Relaxed crystal structures

Gd2Ni2Ga (Immm), relaxed in r2SCAN:
{"group": "Immm", "cell": {"a": 8.542, "b": 5.355, "c": 4.096}, "sites": [["Gd", "4f", 0.1983, 0.5, 0], ["Ni", "4h", 0, 0.2618, 0.5], ["Ga", "2a", 0, 0, 0]]}

Li3Ni4IrGa2 (R-3m), relaxed in r2SCAN:
{"group": "R-3m", "cell": {"a": 4.001, "c": 24.556}, "sites": [["Ir", "3a", 0, 0, 0], ["Ga", "6c", 0, 0, 0.1011], ["Ni", "6c", 0, 0, 0.199], ["Li", "6c", 0, 0, 0.2993], ["Ni", "6c", 0, 0, 0.4003], ["Li", "3b", 0, 0, 0.5]]}

Li3Ni4PtGa2 (R-3m), relaxed in r2SCAN:
{"group": "R-3m", "cell": {"a": 4, "c": 24.799}, "sites": [["Pt", "3a", 0, 0, 0], ["Ga", "6c", 0, 0, 0.1019], ["Ni", "6c", 0, 0, 0.1994], ["Li", "6c", 0, 0, 0.2992], ["Ni", "6c", 0, 0, 0.4019], ["Li", "3b", 0, 0, 0.5]]}

Li4Ni2Pt3Ge (R-3m), relaxed in r2SCAN:
{"group": "R-3m", "cell": {"a": 4.059, "c": 25.244}, "sites": [["Ge", "3a", 0, 0, 0], ["Pt", "6c", 0, 0, 0.0974], ["Li", "6c", 0, 0, 0.2012], ["Ni", "6c", 0, 0, 0.3034], ["Li", "6c", 0, 0, 0.4], ["Pt", "3b", 0, 0, 0.5]]}

Mn2Ni2IrGa5 (P4/mmm), relaxed in r2SCAN:
{"group": "P4/mmm", "cell": {"a": 2.851, "c": 16.251}, "sites": [["Ir", "1a", 0, 0, 0], ["Ga", "2h", 0.5, 0.5, 0.1024], ["Mn", "2g", 0, 0, 0.2116], ["Ga", "2h", 0.5, 0.5, 0.3191], ["Ni", "2g", 0, 0, 0.411], ["Ga", "1d", 0.5, 0.5, 0.5]]}

Li2MnNi4Ga3 (R3m), relaxed in r2SCAN:
{"group": "R3m", "cell": {"a": 4.065, "c": 25.214}, "sites": [["Li", "3a", 0, 0, 0], ["Ga", "3a", 0, 0, 0.1041], ["Ni", "3a", 0, 0, 0.2021], ["Li", "3a", 0, 0, 0.3013], ["Ni", "3a", 0, 0, 0.4042], ["Mn", "3a", 0, 0, 0.5024], ["Ni", "3a", 0, 0, 0.599], ["Ga", "3a", 0, 0, 0.7], ["Ni", "3a", 0, 0, 0.8004], ["Ga", "3a", 0, 0, 0.8999]]}

LiVNi4Ga4 (R-3m), relaxed in r2SCAN:
{"group": "R-3m", "cell": {"a": 4.11, "c": 24.972}, "sites": [["Li", "3a", 0, 0, 0], ["Ga", "6c", 0, 0, 0.109], ["Ni", "6c", 0, 0, 0.2083], ["Ga", "6c", 0, 0, 0.3019], ["Ni", "6c", 0, 0, 0.4009], ["V", "3b", 0, 0, 0.5]]}

Li2MnNi4Ga3 (R-3m), relaxed in r2SCAN:
{"group": "R-3m", "cell": {"a": 4.077, "c": 25.013}, "sites": [["Mn", "3a", 0, 0, 0], ["Li", "6c", 0, 0, 0.1027], ["Ni", "6c", 0, 0, 0.1971], ["Ga", "6c", 0, 0, 0.2915], ["Ni", "6c", 0, 0, 0.3961], ["Ga", "3b", 0, 0, 0.5]]}

Li2MnNi4In3 (R3m), relaxed in r2SCAN:
{"group": "R3m", "cell": {"a": 4.298, "c": 26.69}, "sites": [["Li", "3a", 0, 0, 0], ["In", "3a", 0, 0, 0.1055], ["Ni", "3a", 0, 0, 0.2021], ["Li", "3a", 0, 0, 0.3], ["Ni", "3a", 0, 0, 0.4068], ["Mn", "3a", 0, 0, 0.5037], ["Ni", "3a", 0, 0, 0.5984], ["In", "3a", 0, 0, 0.6995], ["Ni", "3a", 0, 0, 0.804], ["In", "3a", 0, 0, 0.9016]]}

Hf2Ni2H (Amm2), relaxed in r2SCAN:
{"group": "Amm2", "cell": {"a": 4.12, "b": 3.261, "c": 9.707}, "sites": [["Hf", "2a", 0, 0, 0.14], ["Ni", "2a", 0, 0, 0.4191], ["H", "2a", 0, 0, 0.8058], ["Hf", "2b", 0.5, 0, 0.8593], ["Ni", "2b", 0.5, 0, 0.5759]]}

Zr2Ni2H (Pm), relaxed in r2SCAN:
{"group": "Pm", "cell": {"a": 3.376, "b": 4.08, "c": 5.065, "beta": 104.1}, "sites": [["Zr", "1a", 0.125, 0, 0.28], ["Ni", "1a", 0.4317, 0, 0.8448], ["H", "1a", 0.6974, 0, 0.5877], ["Zr", "1b", 0.8541, 0.5, 0.7214], ["Ni", "1b", 0.5599, 0.5, 0.1498]]}
